Relaxed structures from a DFT study of the reaction RhCl(CO)2* → RhCl(CO)* + CO* on Rh(111) precovered with 6.0 CH3 per nm²

They can include metastable forms and reference structures, such as a clean host or a free molecule. Learned potentials proposed many of the starting structures, and made any amorphous part.

A slab (C6H18Rh64), relaxed in rev-vdW-DF2 with the first 32 atoms held:
88
Lattice="10.7803 0 0 -5.3901 9.336 0 0 0 22.5" pbc="T T F"
Rh 0 1.556 6
Rh 2.695 1.556 6
Rh 5.39 1.556 6
Rh 8.085 1.556 6
Rh -1.347 3.89 6
Rh 1.347 3.89 6
Rh 4.043 3.89 6
Rh 6.738 3.89 6
Rh -2.695 6.224 6
Rh 0 6.224 6
Rh 2.695 6.224 6
Rh 5.39 6.224 6
Rh -4.043 8.558 6
Rh -1.348 8.558 6
Rh 1.348 8.558 6
Rh 4.043 8.558 6
Rh 1.347 0.778 8.2
Rh 4.043 0.778 8.2
Rh 6.738 0.778 8.2
Rh 9.433 0.778 8.2
Rh 0 3.112 8.2
Rh 2.695 3.112 8.2
Rh 5.39 3.112 8.2
Rh 8.085 3.112 8.2
Rh -1.347 5.446 8.2
Rh 1.347 5.446 8.2
Rh 4.043 5.446 8.2
Rh 6.738 5.446 8.2
Rh -2.695 7.78 8.2
Rh 0 7.78 8.2
Rh 2.695 7.78 8.2
Rh 5.39 7.78 8.2
Rh 6.743 2.331 10.345
Rh 2.694 0.007 10.357
Rh 8.078 0.002 10.375
Rh 10.763 0.007 10.365
Rh -1.347 2.348 10.373
Rh 1.328 2.35 10.398
Rh 4.036 2.343 10.352
Rh 0.004 4.665 10.393
Rh 2.682 4.679 10.405
Rh 5.377 4.679 10.362
Rh 8.086 4.662 10.388
Rh -1.339 6.992 10.356
Rh 1.349 7.005 10.381
Rh 4.021 7.014 10.382
Rh 6.72 6.991 10.382
Rh 0.009 9.334 10.382
Rh 2.684 1.533 12.513
Rh 5.379 1.551 12.543
Rh 8.061 1.58 12.489
Rh 4.022 3.865 12.518
Rh 6.727 3.897 12.537
Rh -2.707 6.244 12.515
Rh 0.019 6.227 12.513
Rh -3.999 8.556 12.506
Rh -1.357 8.557 12.514
Rh 0.008 1.565 12.565
Rh 2.728 6.256 12.615
Rh 5.384 6.275 12.584
Rh 1.318 8.569 12.648
Rh 4.056 8.633 12.576
Rh -1.383 3.931 12.653
Rh 1.347 3.883 12.666
C 5.409 3.044 14.215
C 9.991 0.31 14.379
C 3.868 6.265 14.413
H -0.163 1.257 14.494
H 5.012 6.269 14.508
H 5.433 2.012 14.648
H 6.302 3.57 14.633
H 4.517 3.537 14.656
C 1.499 3.705 14.743
C -1.709 4.296 14.69
C 0.988 8.532 14.714
H 9.052 0.538 14.907
H -2.625 4.871 14.902
H 3.554 7.171 14.947
H 5.187 8.889 14.923
H 2.444 3.225 15.037
H 3.55 5.368 14.96
H -0.067 8.731 14.965
H 0.665 3.11 15.133
H -0.847 4.85 15.085
H 1.266 7.542 15.101
H -1.781 3.306 15.171
H 1.446 4.722 15.159
H 1.621 9.308 15.171
